Relaxed structures from a DFT study of these cases:
- Al on Ga's site with added F near the interface of amorphous SiO2 on amorphous InGaZnO4 (model 2)
- Al on Ga's site near the interface of amorphous SiO2 on amorphous InGaZnO4 (model 2)

They can include metastable forms and reference structures, such as a clean host or a free molecule. Learned potentials proposed many of the starting structures, and made any amorphous part.

A periodic cell (Ga20In20O150Si35Zn20), relaxed in r2SCAN:
245
Lattice="11 0 0 0 11 0 0 0 26.7144" pbc="T T T"
O 7.028 1.423 0.083
In 8.485 5.824 0.103
O 3.607 9.042 0.12
Zn 9.068 1.113 0.183
O 7.334 3.932 0.46
Zn 10.739 3.492 0.642
O 6.7 6.898 0.603
O 6.831 9.489 0.826
Zn 5.918 0.17 0.926
O 9.838 10.478 0.865
Ga 2.61 10.5 1.09
Zn 2.739 7.54 1.224
O 9.862 7.678 1.155
Zn 2.362 2.556 1.739
O 3.999 6.206 1.683
O 4.276 0.057 1.807
O 9.548 2.33 1.752
O 1.544 9.145 1.811
O 1.645 0.827 2.14
O 1.016 4.049 2.071
O 9.088 5.303 2.118
In 8.613 9.147 2.051
Zn 10.61 0.715 2.416
Zn 10.78 6.468 2.366
In 7.945 3.453 2.533
In 5.808 6.591 2.487
O 3.592 3.302 2.942
O 1.59 6.815 2.974
In 2.941 5.224 3.231
O 7.549 7.667 3.177
O 6.659 1.947 3.271
O 9.066 10.743 3.375
O 6.727 4.959 3.525
Ga 4.62 10.346 3.505
Ga 1.738 8.562 3.632
O 3.635 8.815 3.773
O 6.4 10.196 3.832
In 0.12 3.584 3.897
Ga 8.47 6.038 3.884
Zn 4.904 2.407 3.996
Ga 7.562 0.604 4.14
Zn 1.914 0.744 4.181
O 0.194 1.581 4.345
O 10.22 6.536 4.349
O 9.15 3.906 4.427
O 4.56 6.27 4.412
O 3.849 0.666 4.547
O 0.976 9.932 4.636
Zn 7.066 8.607 4.957
O 1.69 4.59 5.152
Zn 10.047 10.786 5.183
Ga 5.844 5.136 5.326
O 7.392 6.573 5.448
Ga 3.929 7.76 5.402
O 4.675 3.615 5.579
O 1.996 7.768 5.624
O 8.522 1.064 5.656
O 8.73 9.223 5.768
O 5.357 8.761 6.047
In 0.455 6.294 6.057
Ga 2.927 3.616 6.221
In 9.059 2.998 6.347
O 7.185 4.237 6.482
Ga 1.233 9.421 6.49
O 2.499 1.809 6.567
In 4.181 0.365 6.673
O 6.017 1.166 6.661
Ga 8.122 5.787 6.903
O 3.9 6.535 7.006
O 0.069 10.863 6.954
O 9.845 5.276 7.091
O 5.282 6.008 7.128
O 2.834 9.906 7.322
Zn 7.667 0.393 7.384
Ga 0.873 1.408 7.448
O 10.896 2.934 7.393
O 10.974 8.211 7.443
Ga 9.13 8.715 7.432
Zn 6.159 2.903 7.525
Zn 5.923 7.837 7.662
O 3.091 4.032 8.021
O 8.127 2.205 8.125
O 8.03 7.163 8.193
O 1.188 6.02 8.325
Ga 3.03 5.842 8.528
O 8.391 9.996 8.531
Zn 10.97 4.453 8.627
O 4.38 0.81 9.015
Zn 3.16 2.326 8.955
O 1.442 1.403 9.235
O 6.422 3.897 9.241
Ga 0.736 7.81 9.225
O 5.416 8.819 9.167
In 3.571 9.808 9.315
O 2.619 7.829 9.634
Zn 9.856 10.433 9.717
Ga 8.071 2.966 9.78
Ga 8.76 6.294 9.756
O 4.239 5.885 9.933
O 0.597 9.623 9.947
O 9.246 4.488 10.059
O 10.289 7.199 10.197
O 9.555 1.381 10.378
Ga 5.211 4.422 10.455
Ga 0.303 1.925 10.568
O 3.863 3.067 10.728
In 6.794 8.909 10.659
O 0.776 3.754 10.783
O 7.724 6.983 11.121
In 5.006 1.21 11.178
Ga 3.587 7.16 11.211
O 7.192 2.327 11.297
O 8.805 9.606 11.305
O 3.536 10.579 11.362
Ga 2.438 3.926 11.615
O 6.334 10.694 11.567
In 1.479 10.127 11.77
In 8.208 0.554 11.941
Zn 10.322 4.625 11.908
O 5.194 7.896 12.036
O 0.783 1.106 12.136
O 5.541 4.723 12.249
O 2.766 5.686 12.183
In 9.608 7.931 12.25
O 2.542 8.247 12.417
O 10.64 6.248 12.832
In 6.644 6.387 12.862
Zn 6.791 3.33 12.967
Zn 1.362 6.871 13.221
In 4.143 9.487 13.186
O 2.533 3.343 13.34
O 0.102 9.15 13.257
O 5.547 1.934 13.37
O 8.042 4.732 13.546
O 10.27 3.429 13.607
O 8.076 7.612 13.822
O 8.728 0.724 13.869
O 2.23 10.52 13.901
In 0.903 2.07 13.956
In 3.594 4.986 14.096
O 5.338 10.511 14.417
O 5.26 6.241 14.504
Si 0.908 9.838 14.507
Si 9.158 4.117 14.595
Si 5.304 1.071 14.738
O 2.188 6.387 15.034
O 10.978 0.077 15.059
Si 9.323 10.995 15.142
O 3.85 1.552 15.295
Si 8.056 8.117 15.365
O 8.907 9.466 15.358
O 8.258 3.085 15.457
O 3.888 8.272 15.508
O 9.858 5.054 15.736
Si 5.192 7.305 15.742
O 1.228 8.765 15.667
O 1.47 2.68 15.783
O 6.491 8.227 15.805
O 6.358 1.423 15.934
Si 2.4 7.697 15.978
Si 2.994 2.549 16.193
O 3.808 4.066 16.152
O 8.904 0.756 16.489
Si 7.792 1.918 16.469
O 8.707 7.19 16.496
O 4.936 6.361 17.025
Si 9.375 5.848 17.073
Si 4.567 4.837 17.427
O 2.472 7.538 17.571
O 3.064 2.093 17.72
O 5.897 4.053 17.784
O 8.297 5.024 17.939
O 7.796 2.421 18.001
O 10.541 6.254 18.119
O 0.681 0.864 18.414
Si 7.332 3.872 18.509
O 3.604 4.838 18.698
Si 1.936 1.855 18.833
Si 2.531 7.964 19.136
O 9.813 9.846 19.233
O 1.312 3.262 19.307
O 2.943 9.509 19.372
Si 10.809 0.106 19.565
Si 10.816 6.611 19.689
O 1.096 7.588 19.753
O 3.615 7.102 19.95
O 2.828 1.134 19.98
O 7.263 3.912 20.109
Si 3.755 5.517 20.174
O 9.904 1.191 20.381
O 9.639 7.486 20.39
O 0.061 5.225 20.508
Si 2.526 10.63 20.483
Si 9.249 9.046 20.577
O 0.929 10.525 20.598
Si 1.197 4.076 20.699
O 5.202 5.331 20.805
O 7.664 9.111 20.945
O 2.589 4.84 21.056
Si 6.438 4.481 21.383
Si 9.38 0.627 21.818
O 0.948 2.938 21.819
O 9.803 10.014 21.814
O 7.757 0.585 21.92
O 3.199 10.466 21.912
O 5.808 3.25 22.21
Si 7.234 10.05 22.23
O 7.361 5.431 22.27
O 5.649 9.886 22.339
O 10.051 1.522 22.978
Si 4.372 10.613 22.993
Si 0.472 2.28 23.21
O 8.805 7.414 23.305
O 4.835 1.11 23.363
O 9.68 5.012 23.407
Si 8.298 5.878 23.512
Si 5.296 2.631 23.591
O 7.882 9.756 23.693
O 1.421 1.225 24.02
O 3.96 3.374 24.182
O 0.498 3.475 24.277
O 1.004 5.994 24.276
Si 8.915 8.668 24.328
O 3.827 9.912 24.331
Si 10.823 4.904 24.522
O 6.482 2.816 24.692
O 10.381 9.125 24.746
O 3.296 7.324 24.775
O 7.629 5.651 24.93
O 5.636 8.394 25.334
Si 4.039 8.666 25.327
Si 2.134 6.36 25.374
Si 1.266 1.261 25.654
Si 3.514 3.518 25.728
O 8.216 8.219 25.75
O 2.808 4.954 25.933
O 10.3 4.917 26.073
O 10.85 1.813 26.204
O 1.611 10.794 26.243
O 2.438 2.351 26.264
Si 6.437 2.902 26.32
Si 6.764 8.267 26.455
O 4.832 3.173 26.647
O 1.398 7.162 26.566
In 0.102 8.979 26.677
